Relaxed structures from a DFT study of interstitial Cu at the As core of the Lomer edge dislocation in GaAs (F-43m)

They can include metastable forms and reference structures, such as a clean host or a free molecule. Learned potentials proposed many of the starting structures, and made any amorphous part.

The defect in the dipole's cell (As280CuGa280, charge -2, net moment 1 μB), relaxed in r2SCAN:
561
Lattice="19.9079 -20.1493 -2.0116 19.9108 20.1493 1.9971 0 0 16.0337" pbc="T T T"
Ga 19.973 -17.994 -0.002
As 22.062 -16.559 -0.004
As 18.111 -16.482 -0.001
Ga 24.437 -12.284 -0.003
Ga 20.449 -12.243 -0.003
Ga 16.545 -12.147 -0.004
Ga 12.628 -11.99 -0.005
As 26.508 -10.889 0
As 18.53 -10.758 -0.004
As 22.458 -10.81 -0.003
As 10.612 -10.683 -0.003
As 14.634 -10.686 -0.004
Ga 8.631 -6.682 -0.001
Ga 12.594 -6.681 -0.003
Ga 16.492 -6.57 -0.003
Ga 20.361 -6.48 -0.003
Ga 24.376 -6.471 -0.003
Ga 28.466 -6.413 -0.001
Ga 32.532 -6.373 0.018
As 10.612 -5.368 -0.001
As 6.727 -5.229 0
As 14.498 -5.23 -0.002
As 18.345 -5.041 -0.003
As 22.303 -5.031 -0.003
As 26.336 -4.986 -0.005
As 34.688 -4.969 -0.014
Ga 9.401 -1.243 0
Ga 11.832 -1.243 0
Ga 5.569 -0.822 0.002
Ga 15.666 -0.822 -0.002
Ga 1.574 -0.736 0.002
Ga 19.669 -0.739 -0.003
Ga 23.692 -0.693 -0.005
Ga 37.387 -0.689 -0.016
Ga 27.712 -0.632 0.003
Ga 33.475 -0.553 -0.025
As 30.471 -4.927 0.056
Ga 30.666 -1.946 0.468
As 33.01 -1.934 1.95
As 19.577 -19.395 1.999
Ga 18.311 -15.079 2.005
Ga 22.268 -15.138 2.002
As 20.343 -13.661 2.003
As 24.352 -13.737 2.002
As 16.476 -13.522 2.001
Ga 18.528 -9.364 2.001
Ga 22.458 -9.364 2.002
Ga 26.502 -9.403 2.012
Ga 30.514 -9.394 2.005
Ga 10.612 -9.34 2.002
Ga 14.622 -9.34 2.001
As 8.604 -8.024 2.004
As 12.62 -8.023 2.002
As 16.573 -7.939 2.002
As 20.465 -7.904 2.002
As 24.461 -7.934 2.003
As 28.488 -7.893 2.023
Ga 10.614 -4.034 2.004
Ga 6.849 -3.868 2.004
Ga 14.381 -3.868 2.003
Cu 29.858 -3.712 2.016
Ga 18.141 -3.628 2.001
Ga 22.088 -3.599 2
Ga 26.126 -3.534 2.004
Ga 34.894 -3.493 1.978
As 8.793 -2.516 2.004
As 12.436 -2.518 2.005
As 5.133 -2.214 2.006
As 16.097 -2.214 2.002
As 20.018 -2.146 2.002
As 23.993 -2.115 2
As 37.057 -2.106 1.986
As 28.079 -2.045 2.014
Ga 8.193 1.912 2.008
Ga 13.042 1.912 2.005
Ga 4.071 2.103 2.009
Ga 17.166 2.102 2.003
Ga 21.176 2.151 2.004
Ga 25.096 2.218 2.006
Ga 35.975 2.244 2.005
Ga 28.798 2.653 1.986
Ga 32.263 2.661 1.98
As 10.617 3.109 2.008
As 6.253 3.47 2.009
As 14.983 3.47 2.005
As 19.084 3.588 2.004
As 23.045 3.652 2.004
As 26.772 3.916 1.997
As 34.285 3.927 1.992
As 30.526 4.261 1.991
Ga 8.602 7.723 2.009
Ga 12.628 7.725 2.008
Ga 16.699 7.869 2.005
Ga 20.69 7.905 2.001
Ga 24.593 7.999 1.998
Ga 28.509 8.158 1.995
As 10.613 9.244 2.011
As 14.626 9.267 2.008
As 18.679 9.341 2.002
As 22.607 9.391 1.999
As 26.502 9.462 1.997
Ga 24.643 13.58 1.997
Ga 16.743 13.69 2.002
Ga 20.769 13.672 2
As 18.827 15.122 2
As 22.789 15.108 1.999
Ga 19.961 -17.999 4.005
As 22.053 -16.563 4.005
As 18.093 -16.494 4.007
Ga 24.434 -12.287 4.009
Ga 20.449 -12.241 4.006
Ga 16.543 -12.146 4.005
Ga 12.626 -11.989 4.004
As 26.505 -10.896 4.014
As 18.53 -10.758 4.006
As 22.458 -10.809 4.006
As 10.612 -10.681 4.006
As 14.633 -10.685 4.005
Ga 8.63 -6.681 4.008
Ga 12.594 -6.681 4.006
Ga 16.493 -6.569 4.006
Ga 20.363 -6.479 4.006
Ga 24.378 -6.473 4.009
Ga 28.494 -6.398 4.048
Ga 32.512 -6.359 4.004
As 10.612 -5.367 4.008
As 6.726 -5.229 4.009
As 14.499 -5.229 4.007
As 18.347 -5.041 4.006
As 22.308 -5.032 4.004
As 26.347 -4.997 4.007
As 34.674 -4.97 3.98
As 30.472 -4.881 3.965
Ga 9.399 -1.242 4.009
Ga 11.832 -1.242 4.009
Ga 5.561 -0.823 4.011
Ga 15.669 -0.822 4.008
Ga 1.556 -0.738 4.012
Ga 19.678 -0.74 4.008
Ga 23.709 -0.698 4.008
Ga 37.348 -0.692 3.994
Ga 27.766 -0.637 3.999
Ga 33.313 -0.603 3.966
As 7.756 0.529 4.011
As 13.475 0.529 4.009
As 3.692 0.699 4.012
As 17.542 0.697 4.007
As 21.568 0.749 4.007
As 25.59 0.833 4.009
As 35.483 0.856 4.003
As 29.282 1.309 3.99
As 31.78 1.324 3.988
Ga 10.617 4.638 4.013
Ga 6.41 4.913 4.014
Ga 14.823 4.913 4.01
Ga 18.873 5.011 4.008
Ga 22.834 5.06 4.008
Ga 26.679 5.29 3.999
Ga 34.372 5.296 3.996
Ga 30.525 5.559 3.995
As 8.584 6.216 4.014
As 12.648 6.216 4.012
As 16.787 6.414 4.01
As 20.8 6.484 4.007
As 24.664 6.622 4.002
As 28.515 6.825 3.999
As 32.533 6.827 3.997
Ga 14.627 10.757 4.018
Ga 18.673 10.79 4.006
Ga 22.607 10.785 4.004
Ga 26.512 10.808 4.001
As 16.668 12.223 4.005
As 20.668 12.246 4.004
As 24.562 12.211 4.002
As 12.627 12.264 4.025
Ga 22.998 16.522 4.003
Ga 19.05 16.557 4.002
As 21.125 18.007 4.002
As 19.558 -19.401 6.006
Ga 18.308 -15.081 6.006
Ga 22.264 -15.141 6.009
As 20.341 -13.663 6.008
As 24.349 -13.742 6.011
As 16.474 -13.523 6.007
Ga 18.529 -9.363 6.009
Ga 22.458 -9.365 6.011
Ga 26.495 -9.411 6.023
Ga 30.524 -9.4 6.016
Ga 10.612 -9.339 6.011
Ga 14.623 -9.339 6.009
As 8.603 -8.023 6.012
As 12.62 -8.022 6.011
As 16.573 -7.939 6.01
As 20.467 -7.903 6.01
As 24.462 -7.935 6.013
As 28.491 -7.908 6.032
Ga 10.614 -4.034 6.012
Ga 6.843 -3.867 6.013
Ga 14.385 -3.867 6.012
Ga 18.157 -3.627 6.01
Ga 22.126 -3.598 6.007
Ga 26.218 -3.531 6
Ga 34.815 -3.519 5.983
Ga 30.505 -3.435 5.964
As 8.79 -2.516 6.013
As 12.438 -2.518 6.013
As 5.122 -2.216 6.014
As 16.106 -2.216 6.011
As 20.042 -2.148 6.01
As 24.05 -2.121 6.009
As 36.993 -2.116 5.994
As 28.211 -2.035 5.999
As 32.828 -2.02 5.964
Ga 8.189 1.91 6.016
Ga 13.044 1.911 6.013
Ga 4.063 2.101 6.018
Ga 17.17 2.1 6.012
Ga 21.181 2.147 6.012
Ga 25.109 2.208 6.012
Ga 35.952 2.221 6.006
Ga 28.794 2.654 5.992
Ga 32.259 2.663 5.991
As 10.616 3.107 6.016
As 6.248 3.468 6.017
As 14.985 3.468 6.013
As 19.088 3.586 6.012
As 23.053 3.645 6.012
As 26.772 3.917 6.003
As 34.282 3.925 6
As 30.523 4.261 5.999
Ga 8.603 7.721 6.021
Ga 12.627 7.723 6.018
Ga 16.701 7.866 6.016
Ga 20.689 7.907 6.009
Ga 24.594 7.999 6.007
Ga 28.509 8.159 6.003
As 10.614 9.242 6.02
As 14.628 9.261 6.02
As 18.678 9.341 6.01
As 22.608 9.39 6.007
As 26.502 9.463 6.005
Ga 24.641 13.581 6.007
Ga 16.738 13.693 6.006
Ga 20.766 13.673 6.008
As 18.821 15.123 6.004
As 22.786 15.109 6.007
Ga 19.959 -17.999 8.008
As 22.052 -16.565 8.011
As 18.094 -16.492 8.004
Ga 24.433 -12.29 8.017
Ga 20.449 -12.241 8.01
Ga 16.543 -12.146 8.01
Ga 12.626 -11.989 8.012
As 26.506 -10.899 8.023
As 18.53 -10.758 8.012
As 22.458 -10.811 8.013
As 10.611 -10.681 8.014
As 14.633 -10.685 8.013
Ga 8.63 -6.681 8.017
Ga 12.596 -6.68 8.015
Ga 16.497 -6.568 8.014
Ga 20.37 -6.477 8.014
Ga 24.386 -6.47 8.014
Ga 28.479 -6.388 8.021
Ga 32.57 -6.385 8.014
As 10.613 -5.367 8.016
As 6.725 -5.229 8.017
As 14.501 -5.229 8.015
As 18.353 -5.041 8.014
As 22.318 -5.03 8.014
As 26.359 -4.98 8.014
As 34.686 -4.972 7.999
As 30.526 -4.859 8.024
Ga 9.398 -1.241 8.017
Ga 11.832 -1.242 8.017
Ga 5.554 -0.824 8.019
Ga 15.674 -0.823 8.015
Ga 1.541 -0.741 8.019
Ga 19.688 -0.742 8.015
Ga 23.728 -0.702 8.014
Ga 37.319 -0.699 8
Ga 27.813 -0.645 8.005
Ga 33.232 -0.646 7.98
As 7.752 0.528 8.019
As 13.477 0.528 8.017
As 3.682 0.696 8.02
As 17.548 0.696 8.015
As 21.58 0.746 8.015
As 25.614 0.821 8.013
As 35.437 0.829 7.999
As 29.282 1.326 8.005
As 31.772 1.33 8.001
Ga 10.617 4.635 8.021
Ga 6.409 4.911 8.021
Ga 14.824 4.912 8.018
Ga 18.875 5.009 8.016
Ga 22.834 5.061 8.012
Ga 26.681 5.29 8.008
Ga 34.368 5.296 8.003
Ga 30.523 5.558 8.005
As 8.584 6.211 8.023
As 12.648 6.213 8.021
As 16.79 6.41 8.018
As 20.801 6.484 8.012
As 24.665 6.621 8.01
As 28.515 6.826 8.007
As 32.53 6.827 8.005
Ga 14.629 10.759 8.021
Ga 18.674 10.789 8.013
Ga 22.606 10.786 8.011
Ga 26.512 10.808 8.01
As 16.669 12.225 8.011
As 20.667 12.247 8.012
As 24.562 12.211 8.011
As 12.629 12.273 8.017
Ga 22.98 16.523 8.011
Ga 19.008 16.555 8.008
As 21.096 18.003 8.011
As 19.574 -19.397 10.013
Ga 18.312 -15.076 10.004
Ga 22.266 -15.141 10.014
As 20.344 -13.661 10.012
As 24.349 -13.743 10.018
As 16.476 -13.522 10.013
Ga 18.53 -9.364 10.016
Ga 22.46 -9.365 10.017
Ga 26.505 -9.398 10.02
Ga 30.525 -9.398 10.021
Ga 10.613 -9.34 10.019
Ga 14.624 -9.34 10.017
As 8.604 -8.023 10.021
As 12.621 -8.023 10.019
As 16.575 -7.939 10.018
As 20.469 -7.903 10.017
As 24.465 -7.932 10.018
As 28.507 -7.88 10.029
Ga 10.614 -4.034 10.021
Ga 6.843 -3.867 10.021
Ga 14.386 -3.867 10.02
Ga 18.16 -3.627 10.019
Ga 22.132 -3.598 10.019
Ga 26.228 -3.529 10.022
Ga 34.82 -3.524 10.01
Ga 30.529 -3.384 10.037
As 8.79 -2.516 10.021
As 12.438 -2.518 10.021
As 5.121 -2.216 10.023
As 16.108 -2.216 10.02
As 20.045 -2.148 10.019
As 24.057 -2.12 10.02
As 36.991 -2.114 10.009
As 28.218 -2.024 10.024
As 32.834 -2.015 10.01
Ga 8.189 1.909 10.023
Ga 13.044 1.91 10.021
Ga 4.063 2.1 10.023
Ga 17.17 2.1 10.018
Ga 21.182 2.147 10.017
Ga 25.104 2.211 10.01
Ga 35.952 2.22 9.993
Ga 28.793 2.656 10.018
Ga 32.26 2.66 10.014
As 10.617 3.105 10.024
As 6.248 3.467 10.024
As 14.985 3.467 10.021
As 19.088 3.585 10.02
As 23.05 3.65 10.013
As 26.77 3.918 10.013
As 34.282 3.924 10.006
As 30.525 4.26 10.009
Ga 8.604 7.718 10.027
Ga 12.63 7.72 10.026
Ga 16.702 7.866 10.021
Ga 20.69 7.905 10.016
Ga 24.594 7.999 10.014
Ga 28.508 8.159 10.012
As 10.617 9.24 10.03
As 14.628 9.263 10.024
As 18.68 9.341 10.017
As 22.608 9.39 10.015
As 26.502 9.462 10.014
Ga 24.64 13.581 10.014
Ga 16.751 13.685 10.016
Ga 20.766 13.673 10.016
As 18.819 15.123 10.015
As 22.784 15.109 10.015
Ga 19.973 -17.995 12.015
As 22.062 -16.561 12.019
As 18.116 -16.477 12.009
Ga 24.434 -12.288 12.019
Ga 20.449 -12.243 12.019
Ga 16.545 -12.147 12.018
Ga 12.628 -11.99 12.021
As 26.507 -10.895 12.02
As 18.531 -10.758 12.02
As 22.458 -10.811 12.02
As 10.612 -10.683 12.023
As 14.634 -10.686 12.02
Ga 8.631 -6.681 12.025
Ga 12.595 -6.68 12.023
Ga 16.496 -6.569 12.022
Ga 20.368 -6.478 12.021
Ga 24.383 -6.471 12.022
Ga 28.485 -6.376 12.033
Ga 32.567 -6.374 12.031
As 10.613 -5.367 12.025
As 6.726 -5.229 12.025
As 14.501 -5.23 12.023
As 18.351 -5.041 12.023
As 22.315 -5.03 12.024
As 26.352 -4.981 12.03
As 34.696 -4.972 12.021
Ga 9.399 -1.242 12.025
Ga 11.832 -1.242 12.025
Ga 5.561 -0.823 12.027
Ga 15.671 -0.823 12.023
Ga 1.555 -0.738 12.026
Ga 19.679 -0.74 12.021
Ga 23.713 -0.698 12.023
Ga 37.343 -0.692 12.011
Ga 27.76 -0.627 12.026
Ga 33.307 -0.615 12.012
As 7.756 0.529 12.027
As 13.476 0.528 12.025
As 3.691 0.698 12.028
As 17.542 0.697 12.022
As 21.57 0.748 12.022
As 25.586 0.84 12.015
As 35.479 0.856 11.997
As 29.281 1.315 12.019
As 31.779 1.32 12.015
Ga 10.618 4.634 12.028
Ga 6.41 4.91 12.028
Ga 14.824 4.911 12.025
Ga 18.874 5.01 12.023
Ga 22.834 5.061 12.018
Ga 26.678 5.29 12.018
Ga 34.372 5.298 12.009
Ga 30.523 5.559 12.014
As 8.585 6.212 12.03
As 12.649 6.213 12.029
As 16.788 6.412 12.025
As 20.8 6.484 12.02
As 24.664 6.622 12.019
As 28.515 6.825 12.015
As 32.531 6.827 12.012
Ga 14.634 10.755 12.028
Ga 18.677 10.786 12.021
Ga 22.607 10.785 12.019
Ga 26.512 10.808 12.018
As 16.673 12.223 12.021
As 20.669 12.247 12.02
As 24.562 12.211 12.018
As 12.633 12.272 12.035
Ga 22.98 16.523 12.02
Ga 19.007 16.555 12.021
As 21.095 18.003 12.021
As 30.528 -4.849 12.055
As 19.6 -19.389 14.023
Ga 18.312 -15.077 14.023
Ga 22.269 -15.138 14.025
As 20.345 -13.661 14.025
As 24.353 -13.738 14.026
As 16.477 -13.522 14.024
Ga 18.529 -9.365 14.025
Ga 22.457 -9.366 14.025
Ga 26.497 -9.406 14.021
Ga 30.523 -9.396 14.028
Ga 10.612 -9.341 14.027
Ga 14.623 -9.341 14.025
As 8.604 -8.024 14.029
As 12.62 -8.023 14.027
As 16.574 -7.939 14.026
As 20.466 -7.904 14.025
As 24.46 -7.934 14.026
As 28.492 -7.899 14.023
Ga 10.615 -4.034 14.029
Ga 6.848 -3.868 14.029
Ga 14.382 -3.868 14.028
Ga 18.147 -3.627 14.027
Ga 22.101 -3.597 14.028
Ga 26.17 -3.515 14.03
Ga 34.879 -3.499 14.02
As 8.793 -2.516 14.029
As 12.437 -2.518 14.029
As 5.131 -2.214 14.032
As 16.1 -2.215 14.028
As 20.025 -2.144 14.027
As 24.012 -2.116 14.029
As 37.044 -2.108 14.017
As 28.126 -2.01 14.021
As 32.954 -1.969 14.019
Ga 8.193 1.91 14.031
Ga 13.043 1.911 14.029
Ga 4.071 2.102 14.031
Ga 17.167 2.102 14.027
Ga 21.176 2.15 14.025
Ga 25.096 2.22 14.021
Ga 35.983 2.253 13.986
Ga 28.796 2.652 14.027
Ga 32.262 2.663 14.02
As 10.618 3.108 14.032
As 6.253 3.469 14.033
As 14.983 3.469 14.03
As 19.084 3.587 14.028
As 23.045 3.653 14.023
As 26.772 3.917 14.022
As 34.285 3.928 14.011
As 30.525 4.26 14.018
Ga 8.604 7.72 14.034
Ga 12.63 7.722 14.032
Ga 16.701 7.867 14.03
Ga 20.69 7.904 14.025
Ga 24.593 7.999 14.023
Ga 28.509 8.158 14.02
As 10.616 9.242 14.036
As 14.628 9.265 14.033
As 18.68 9.34 14.026
As 22.608 9.39 14.023
As 26.502 9.462 14.022
Ga 24.642 13.581 14.022
Ga 16.755 13.684 14.026
Ga 20.77 13.672 14.024
As 18.825 15.123 14.027
As 22.787 15.109 14.025
Ga 30.506 -3.347 14.102
As 7.761 0.53 16.036
As 13.473 0.53 16.034
As 3.702 0.701 16.037
As 17.537 0.699 16.032
As 21.558 0.752 16.031
As 25.565 0.849 16.03
As 35.563 0.904 16.002
As 29.284 1.299 16.025
As 31.802 1.311 16.016
Ga 10.618 4.637 16.037
Ga 6.411 4.913 16.037
Ga 14.823 4.913 16.034
Ga 18.873 5.011 16.032
Ga 22.834 5.061 16.03
Ga 26.679 5.289 16.026
Ga 34.375 5.295 16.019
Ga 30.525 5.56 16.021
As 8.585 6.215 16.039
As 12.648 6.216 16.037
As 16.788 6.413 16.034
As 20.8 6.484 16.03
As 24.664 6.622 16.028
As 28.515 6.825 16.024
As 32.534 6.825 16.022
Ga 14.629 10.761 16.036
Ga 18.676 10.787 16.031
Ga 22.607 10.785 16.028
Ga 26.513 10.808 16.026
As 16.672 12.222 16.032
As 20.669 12.246 16.028
As 24.563 12.21 16.026
As 12.629 12.275 16.048
Ga 22.995 16.523 16.029
Ga 19.042 16.556 16.031
As 21.119 18.008 16.029
